Relaxed structures: amorphous Ge31S54Te15

A learned potential made each cell by melting and quenching, and DFT then relaxed it at 0 K.

A cell of the glass, with its volume free (Ge31S54Te15), relaxed in r2SCAN+rVV10:
100
Lattice="14.3471 0 0 0 14.3471 0 0 0 14.3471" pbc="T T T"
S 7.303 2.976 0.057
S 1.54 3.445 0.181
S 10.237 5.351 0.39
Ge 11.808 9.305 0.381
S 10.496 1.666 0.825
S 5.116 12.109 0.856
Te 6.357 7.698 0.96
S 4.108 6.853 1.119
S 12.605 11.24 1.241
Te 9.305 9.318 1.263
S 8.856 11.681 1.427
S 12.544 7.563 1.562
Ge 8.452 1.926 1.681
Ge 10.676 3.679 1.839
S 4.138 0.718 2.457
S 7.766 14.337 2.508
S 12.647 4.081 2.693
Ge 5.056 11.049 2.849
Te 0.581 0.927 2.932
Te 2.463 11.006 3.23
S 8.982 3.38 3.294
Te 6.429 8.875 3.474
Ge 5.862 0.08 3.676
Te 12.688 8.449 3.786
Ge 10.078 8.662 3.883
Ge 2.799 1.593 4.044
Te 8.864 6.541 4.108
Ge 13.179 2.396 4.164
S 3.351 3.754 4.216
S 5.878 12.4 4.536
S 11.479 0.974 4.645
Te 2.545 8.647 4.597
S 9.421 10.643 4.862
S 12.948 11.863 5.001
S 6.407 1.533 5.314
S 5.735 5.668 5.779
S 2.929 0.36 5.875
Ge 12.555 13.882 5.994
Te 13.695 3.87 6.133
Ge 11.242 10.933 6.084
Ge 3.902 4.46 6.287
Te 8.55 13.958 6.311
Te 4.091 9.597 6.74
Ge 4.754 1.16 6.813
Te 1.858 5.929 6.937
S 11.855 8.967 6.966
S 14.338 0.024 7.1
Te 7.7 8.6 7.304
Ge 6.622 6.277 7.767
Te 10.744 12.914 7.753
S 4.378 3.024 7.947
Ge 0.429 2.181 7.98
S 8.445 1.241 8.067
Ge 3.409 7.552 8.211
S 5.151 13.822 8.18
Ge 10.105 8.314 8.301
S 7.921 4.621 8.517
S 11.014 6.444 9.133
Ge 6.925 0.203 9.319
S 5.025 6.44 9.305
S 12.889 2.529 9.382
S 13.269 10.291 9.715
S 2.061 8.131 9.905
S 9.767 9.825 9.945
S 5.326 10.026 9.854
S 2.333 11.652 10.019
S 7.859 12.662 10.04
Ge 9.19 5.558 10.116
S 13.903 13.702 10.648
S 6.432 1.754 10.819
Ge 3.274 9.76 10.768
Ge 0.306 11.613 10.87
S 1.86 2.35 11.01
Ge 6.21 11.641 11.142
Ge 14.002 2.873 11.22
Ge 11.6 10.109 11.19
S 8.195 7.207 11.253
S 9.841 3.879 11.462
S 13.872 5.035 11.753
S 4.582 13.017 11.839
S 3.232 5.679 12.123
S 11.043 11.928 12.339
Ge 5.757 0.441 12.491
Te 6.705 5.773 12.477
S 12.011 8.453 12.665
S 7.256 10.483 12.736
Ge 13.935 14.243 12.823
S 12.979 1.868 12.971
S 3.561 9.51 12.984
S 0.329 10.912 12.967
Ge 2.323 1.869 13.139
Ge 1.279 5.152 13.1
Ge 8.72 4.405 13.389
S 7.651 14.061 13.453
S 4.507 1.933 13.616
Ge 3.08 7.397 13.57
Ge 12.912 12.154 13.584
S 1.654 14.169 13.696
S 0.975 7.048 14.226
Ge 7.162 12.046 14.327

A cell of the glass, with its volume free (Ge31S54Te15), relaxed in r2SCAN+rVV10:
100
Lattice="14.1996 0 0 0 14.1996 0 0 0 14.1996" pbc="T T T"
Ge 10.207 5.887 0.03
Ge 3.357 5.442 0.098
S 10.041 1.231 0.408
Ge 11.388 13.584 0.503
Ge 3.963 8.387 0.567
Te 4.781 3.352 0.653
Ge 9.818 11.699 0.668
Te 2.372 10.447 0.968
S 12.106 5.371 1.086
S 8.966 7.081 1.481
Te 6.214 9.372 1.456
Ge 10.171 8.936 1.654
Ge 13.556 1.52 1.826
S 1.557 1.953 1.917
S 3.359 6.726 1.946
S 13.045 13.564 2.019
S 6.747 0.466 2.056
Ge 8.854 1.192 2.33
S 9.179 10.724 2.575
S 8.653 3.274 3.128
Ge 12.092 6.384 3.144
S 11.846 8.6 3.069
S 12.36 2.67 3.344
Te 0.545 9.577 3.529
S 14.162 5.714 3.637
Te 3.292 10.061 3.577
S 9.9 13.993 3.718
Ge 5.817 0.872 4.089
S 4.566 2.735 4.102
S 4.601 13.204 4.104
Ge 11.396 1.168 4.671
S 10.862 5.574 4.821
S 7.362 9.808 5.085
S 1.174 2.069 5.151
Ge 8.452 2.737 5.291
Te 7.197 7.373 5.323
Te 3.054 6.164 5.514
S 7.296 0.881 5.749
Ge 0.458 6.467 5.714
S 12.621 13.812 5.673
Ge 3.284 2.392 5.929
S 1.499 12.647 5.961
S 7.216 4.447 6.097
Ge 9.686 7.045 6.071
Te 13.996 8.907 6.081
Ge 3.667 13.153 6.133
S 10.42 2.412 6.281
Ge 0.418 0.37 6.36
S 10.527 9.053 6.542
Ge 8.582 10.106 6.914
S 4.762 11.474 7.109
S 9.182 12.247 7.101
S 4.005 0.802 7.306
S 13.675 5.207 7.319
Te 3.395 4.394 7.524
S 9.891 5.938 8.029
Ge 7.954 4.884 8.196
S 0.393 1.007 8.502
S 7.255 9.314 8.53
S 12.728 11.851 8.571
S 1.509 10.656 8.69
Ge 10.539 12.234 8.881
Ge 3.613 11.279 9.011
S 6.345 6.11 9.173
Ge 14.045 6.294 9.224
S 2.005 6.899 9.42
Ge 13.108 13.867 9.504
Te 10.659 0.45 9.754
Te 8.029 2.908 9.848
S 12.765 8.049 9.801
Ge 2.071 9.019 10.145
S 4.286 9.479 10.147
S 7.097 12.671 10.052
S 3.472 13.222 10.16
Ge 7.85 10.559 10.272
S 10.067 10.625 10.341
Ge 6.362 4.613 10.847
S 13.344 4.919 10.846
S 4.221 3.914 10.957
Ge 5.344 13.136 11.354
S 14.082 13.712 11.528
Ge 12.609 6.872 11.73
S 7.299 9.327 12.029
S 6.025 0.925 12.183
S 10.427 6.851 12.21
Te 0.728 9.988 12.172
S 2.335 1.313 12.471
Ge 4.313 2.327 12.534
Te 12.458 12.365 12.624
S 3.992 7.112 12.871
S 4.756 11.807 13.032
Te 7.084 5.775 13.087
S 1.361 4.762 13.573
Ge 6.679 10.822 13.574
Te 14.087 7.872 13.66
S 8.087 12.541 13.739
S 8.796 4.2 13.834
S 13.24 2.184 13.894
S 10.648 9.851 13.874
Ge 1.255 2.574 13.992

A cell of the glass, with its volume free (Ge31S54Te15), relaxed in r2SCAN+rVV10:
100
Lattice="14.2987 0 0 0 14.2987 0 0 0 14.2987" pbc="T T T"
Ge 10.522 8.231 0.031
S 1.919 11.706 0.223
S 8.399 11.825 0.53
S 5.341 3.982 0.622
S 1.156 4.648 0.661
Ge 3.53 13.108 0.691
S 3.659 7.363 0.814
S 8.475 8.556 0.938
Ge 13.343 9.195 0.871
S 6.594 0.83 1.039
Te 12.766 13.647 1.137
S 2.792 0.848 1.207
Ge 1.509 6.74 1.156
S 8.919 4.927 1.252
S 12.007 7.503 1.543
Te 13.487 1.947 1.574
Ge 4.763 5.738 1.867
Ge 0.541 12.263 1.976
S 4.907 12.106 2.149
Ge 8.298 6.806 2.289
S 14.039 10.297 2.696
Ge 8.367 11.512 2.766
Ge 6.038 13.911 2.864
S 10.446 10.791 3.03
S 6.322 6.586 3.205
S 0.692 6.988 3.256
Ge 2.695 0.462 3.447
S 3.529 4.898 3.496
S 6.902 9.985 3.507
S 9.99 2.116 3.652
Ge 12.246 2.114 3.847
S 1.752 12.771 3.823
S 3.692 8.853 3.869
S 7.969 13.396 3.854
S 9.515 7.007 4.134
Ge 2.704 6.866 4.199
S 4.775 0.724 4.298
Ge 10.173 9.125 4.519
S 1.783 2.123 4.63
S 12.81 4.117 4.635
S 12.87 0.324 5.098
S 12.215 8.521 5.053
Ge 9.316 2.509 5.745
Ge 7.107 10.164 5.734
Ge 0.392 1.125 6.1
Ge 4.034 8.72 6.067
S 13.37 11.6 6.2
S 7.706 1.035 6.317
S 9.248 10.086 6.327
S 8.154 4.343 6.363
S 3.023 6.758 6.416
S 6.03 12.007 6.425
S 6.187 8.338 6.582
Ge 12.482 3.738 6.806
Ge 12.804 9.575 6.942
S 0.274 8.239 7.102
S 3.154 10.454 7.155
S 10.892 2.228 7.275
S 1.528 13.887 7.25
S 12.203 5.831 7.448
Ge 7.042 2.783 7.563
S 14.292 2.7 7.651
Te 4.564 3.357 7.988
Ge 14.166 12.559 8.054
Ge 1.637 9.386 8.411
Ge 6.17 11.819 8.648
Te 11.224 9.184 8.976
Te 1.384 5.301 9.233
S 8.321 11.501 9.181
S 5.112 13.693 9.291
Te 12.245 13.757 9.268
S 7.942 2.108 9.548
S 0.757 11.12 9.546
Ge 13.043 5.718 9.564
S 8.1 7.614 9.77
S 5.325 10.099 9.786
Te 5.386 5.068 9.99
Te 2.605 7.628 10.099
Ge 7.48 9.712 10.229
Te 11.613 3.812 10.42
Te 13.054 8.099 10.636
Ge 6.623 3.069 11.052
Ge 5.688 14.13 11.387
S 4.87 1.809 11.831
Te 13.065 13.575 11.945
Ge 8.294 7.513 12.012
S 7.81 13.817 12.026
Te 0.568 2.147 12.221
Te 1.274 4.844 12.422
S 7.968 9.701 12.388
Te 11.001 0.927 12.638
S 8.163 3.263 12.681
S 10.229 6.701 12.687
Ge 12.519 3.32 12.908
S 6.495 6.49 12.894
S 4.966 12.687 13.17
Te 11.717 10.419 13.537
S 0.701 8.274 14.003
Ge 7.261 4.735 14.064
Ge 7.029 13.375 14.075

A cell of the glass, with its volume free (Ge31S54Te15), relaxed in r2SCAN+rVV10:
100
Lattice="14.3749 0 0 0 14.3749 0 0 0 14.3749" pbc="T T T"
Te 7.756 0.858 0.017
S 0.906 3.824 -0.001
Ge 8.364 7.939 0.108
Ge 12.869 11.972 0.098
Ge 14.173 5.775 0.272
S 0.913 14.337 0.266
S 10.46 7.29 0.467
S 3.828 1.332 0.694
S 3.779 5.271 0.734
S 3.526 12.021 0.758
S 7.151 6.239 0.889
S 0.944 7.582 0.857
Te 5.89 2.474 1.155
Ge 13.584 3.045 1.218
Ge 10.085 10.7 1.201
S 8.069 9.742 1.37
S 12.603 4.997 1.67
S 9.792 12.885 1.731
Ge 2.542 6.6 2.018
Ge 3.849 13.877 2.03
S 5.869 13.689 3.013
S 0.095 2.068 3.051
S 11.233 10.177 3.089
S 3.525 8.214 3.16
S 1.681 4.967 3.269
Ge 11.127 12.376 3.428
S 13.191 13.261 3.458
S 11.064 2.661 3.578
S 7.846 3.794 3.881
S 10.33 6.307 4.056
S 13.554 7.743 4.08
Te 2.442 13.671 4.251
Ge 13.038 2.712 4.599
S 4.663 5.004 4.556
Ge 9.876 4.236 4.653
Ge 0.568 6.193 4.719
Te 7.347 7.865 4.849
Ge 3.887 7.05 5.042
Ge 4.897 13.89 5.027
Ge 6.793 5.358 5.087
S 10.447 13.247 5.379
Ge 12.012 6.799 5.625
Ge 12.643 13.691 5.579
S 13.473 4.695 5.745
S 5.269 1.485 6.034
S 5.362 8.241 6.202
S 5.836 12.239 6.222
S 2.008 6.94 6.282
S 13.225 1.339 6.368
S 10.326 3.752 6.788
Te 13.962 11.839 6.868
Te 1.909 3.288 7.197
S 6.807 4.761 7.225
Ge 3.747 1.571 7.707
Te 8.331 0.876 7.932
Ge 8.879 5.068 7.889
S 9.632 7.172 7.908
S 8.874 11.492 7.93
Ge 7.153 12.956 7.914
Te 2.893 13.529 8.155
Te 13.36 8.216 8.298
S 4.281 6.266 8.839
Ge 3.196 4.337 9.195
Ge 11.349 6.949 9.385
S 4.641 2.614 9.486
Te 13.392 12.339 9.558
S 12.101 4.856 9.66
Te 8.387 9.909 9.677
S 5.97 12.834 9.8
S 8.444 4.362 9.947
Ge 1.353 13.744 10.251
Te 14.257 9.727 10.412
Ge 8.81 0.797 10.499
S 10.903 1.693 10.632
S 4.729 9.267 10.708
Ge 10.442 3.851 10.774
Te 0.347 1.688 10.923
Ge 4.145 7.121 10.89
Ge 7.565 11.927 11.068
Te 1.754 4.666 11.336
S 10.654 7.894 11.27
S 2.029 7.085 11.539
S 9.333 13.226 11.485
S 2.751 12.81 11.718
Te 7.054 2 11.968
S 5.482 5.798 12.087
S 7.783 8.323 12.346
S 12.598 13.229 12.427
Ge 5.882 9.494 12.609
S 13.368 6.633 12.765
S 10.292 4.428 12.92
Ge 11.166 6.458 12.896
S 6.412 11.612 12.972
Ge 13.759 0.577 13.118
S 0.417 10.784 13.646
S 11.19 10.474 13.701
Ge 1.81 12.482 13.755
Ge 5.257 6.608 14.156
S 4.656 8.756 14.315
S 12.285 1.73 14.354

A cell of the glass, with its volume free (Ge31S54Te15), relaxed in r2SCAN+rVV10:
100
Lattice="14.3559 0 0 0 14.3559 0 0 0 14.3559" pbc="T T T"
S 4.453 10.783 0.202
Ge 2.249 1.473 0.437
S 3.321 3.883 0.374
S 3.008 7.371 0.666
Ge 5.794 3.458 0.846
S 8.92 3.875 0.868
Ge 9.33 6.081 0.949
S 11.511 6.513 0.941
Te 13.964 9.018 1.112
S 12.202 2.751 1.207
S 5.967 5.829 1.302
Te 9.027 11.827 1.908
S 12.772 13.585 1.985
S 10.889 10.324 2.25
Ge 10.352 3.131 2.413
S 1.406 2.122 2.527
S 8.389 7.305 2.598
S 1.591 12.416 2.587
Ge 1.32 10.163 2.729
Ge 13.795 3.058 2.766
S 6.165 2.548 3.012
S 14.113 5.272 3.141
Ge 12.018 5.991 3.07
Ge 10.012 8.635 3.388
Te 9.418 0.979 3.505
Te 3.527 8.954 3.453
Ge 13.898 12.411 3.554
Ge 11.936 0.3 3.763
S 10.556 4.627 4.025
Te 5.544 12.554 3.957
S 14.065 10.323 4.303
S 4.102 5.26 4.425
S 11.794 7.762 4.391
S 13.032 2.064 4.622
Ge 5.29 3.407 4.812
Te 8.209 9.829 4.989
S 12.626 13.145 5.255
Te 4.035 10.737 5.443
Te 3.702 1.421 5.533
S 1.335 3.587 6.103
S 7.023 3.852 6.191
Te 5.831 14.097 6.16
Ge 2.848 5.18 6.278
Te 9.235 12.219 6.4
S 5.914 7.433 6.6
Te 1.784 7.508 6.593
S 9.41 6.415 6.798
S 0.9 0.326 6.904
Ge 7.975 8.138 6.986
Te 9.268 0.887 7.236
S 12.591 6.083 7.364
S 11.474 9.439 7.386
Te 11.292 2.817 7.536
Ge 6.097 5.385 7.513
Ge 2.237 2.103 7.785
S 4.07 4.715 8.13
Ge 0.209 6.478 8.374
Ge 9.888 10.591 8.418
S 12.597 12.963 8.468
Ge 11.935 7.713 8.748
S 8.015 9.398 8.817
Ge 0.332 13.732 8.772
Ge 9.274 5.719 8.922
S 0.592 4.466 9.279
S 1.531 11.903 9.337
S 10.309 3.789 9.475
S 7.122 5.619 9.498
S 4.135 0.104 9.802
Ge 8.822 0.369 9.773
S 13.886 8.087 9.786
S 7.518 12.89 9.83
S 10.375 7.18 10.241
S 0.292 0.972 10.315
S 10.42 11.141 10.53
Ge 11.799 12.931 10.525
S 7.289 1.778 10.634
Ge 3.075 12.694 10.719
S 4.593 11.039 10.868
Ge 6.087 14.265 10.86
S 10.612 0.4 11.112
Ge 1.486 4.747 11.292
S 2.737 2.846 11.459
S 3.219 6.119 11.521
S 13.158 12.572 12.249
Ge 0.36 14.23 12.247
S 2.002 9.151 12.331
S 6.183 4.418 12.4
S 5.567 8.032 12.427
Ge 3.955 4.305 12.623
S 2.259 13.151 12.736
S 7.626 10.509 12.783
Ge 5.634 11.545 12.806
S 5.766 13.765 13.027
Te 14.198 5.512 13.156
S 8.648 6.818 13.319
Ge 6.478 6.324 13.587
Ge 3.827 8.854 13.584
Te 9.141 12.184 13.587
S 0.119 1.452 13.746
Ge 1.099 7.712 13.834

A cell of the glass, with its volume free (Ge31S54Te15), relaxed in r2SCAN+rVV10:
100
Lattice="14.6731 0 0 0 14.6731 0 0 0 14.6731" pbc="T T T"
Ge 13.923 2.288 0.02
Ge 7.398 10.984 0.198
S 9.726 7.167 0.357
S 14.596 7.154 0.435
Ge 1.615 2.514 0.486
S 1.45 10.405 0.489
Ge 1.836 8.194 0.941
Te 5.413 12.583 0.872
Ge 4.775 9.304 1.069
S 9.293 11.005 1.451
S 0.837 13.892 1.646
Ge 9.869 8.878 1.818
S 12.819 1.877 1.915
S 7.185 4.819 1.992
S 12.092 9.016 1.977
Ge 9.03 6.112 2.199
Te 13.398 13.079 2.456
S 8.671 1.26 2.576
S 1.773 2.718 2.734
S 10.358 4.535 3.045
S 5.458 8.23 3.13
Ge 8.439 3.407 3.186
S 1.74 7.986 3.21
Te 6.454 13.424 3.213
Ge 14.263 2.897 3.261
S 8.865 7.896 3.538
Te 0.135 10.977 3.626
S 13.864 5.043 3.752
S 3.373 11.146 3.773
Ge 12.636 9.716 3.995
Ge 3.62 8.899 4.053
S 11.174 11.276 4.732
Te 2.893 0.721 4.832
Ge 8.688 1.042 4.834
Ge 5.101 11.942 4.886
S 10.867 0.85 5.18
S 12.702 7.846 5.202
S 13.886 2.058 5.283
S 7.741 3.002 5.289
Ge 13.96 4.224 5.837
S 7.815 13.879 5.853
S 13.927 13.682 5.989
S 6.358 10.538 6.104
S 3.223 8.459 6.222
Ge 12.444 12.079 6.372
S 1.353 4.36 6.694
Te 3.989 13.63 6.729
Ge 2.131 2.249 6.862
S 12.355 4.979 7.146
Ge 12.808 8.576 7.302
Ge 4.987 9.257 7.327
Ge 10.801 0.552 7.397
S 13.728 10.612 7.449
Te 6.444 0.128 7.589
S 4.138 2.875 7.654
S 10.826 12.91 7.735
S 6.384 7.64 7.969
S 10.72 8.651 8.033
Ge 14.05 14.562 8.064
S 9.023 1.393 8.314
S 12.531 1.506 8.381
S 1.319 0.892 8.475
S 14.282 7.619 8.647
S 3.048 6.297 8.914
S 4.267 10.603 8.997
Ge 13.566 5.461 9.058
Ge 3.652 4.188 9.418
Ge 5.127 6.721 9.579
Ge 12.029 12.013 9.732
S 14.029 13.19 9.782
S 5.768 4.664 10.111
Ge 10.961 8.34 10.24
Te 9.637 3.16 10.563
S 2.328 3.104 10.748
Te 11.488 5.861 10.829
Ge 0.128 3.942 10.889
Te 8.727 9.318 11.03
Ge 3.994 9.637 11.006
S 10.504 13.208 11.084
Te 8.302 0.862 11.398
Te 13.029 9.606 11.366
S 5.277 7.895 11.463
S 1.822 9.321 11.473
S 0.653 6.093 11.682
Ge 9.761 11.414 12.171
S 0.973 12.601 12.52
S 4.357 11.171 12.609
Te 9.066 4.315 13.055
Ge 2.185 10.801 13.11
S 8.008 12.334 13.174
S 13.705 0.558 13.317
Te 11.729 10.48 13.61
Te 7.475 2.169 13.651
Ge 0.466 5.46 13.767
S 13.222 4.243 13.939
Ge 0.86 14.158 14.098
S 2.687 0.832 14.155
S 2.374 4.407 14.325
S 6.759 8.923 14.545
S 3.64 7.495 14.648
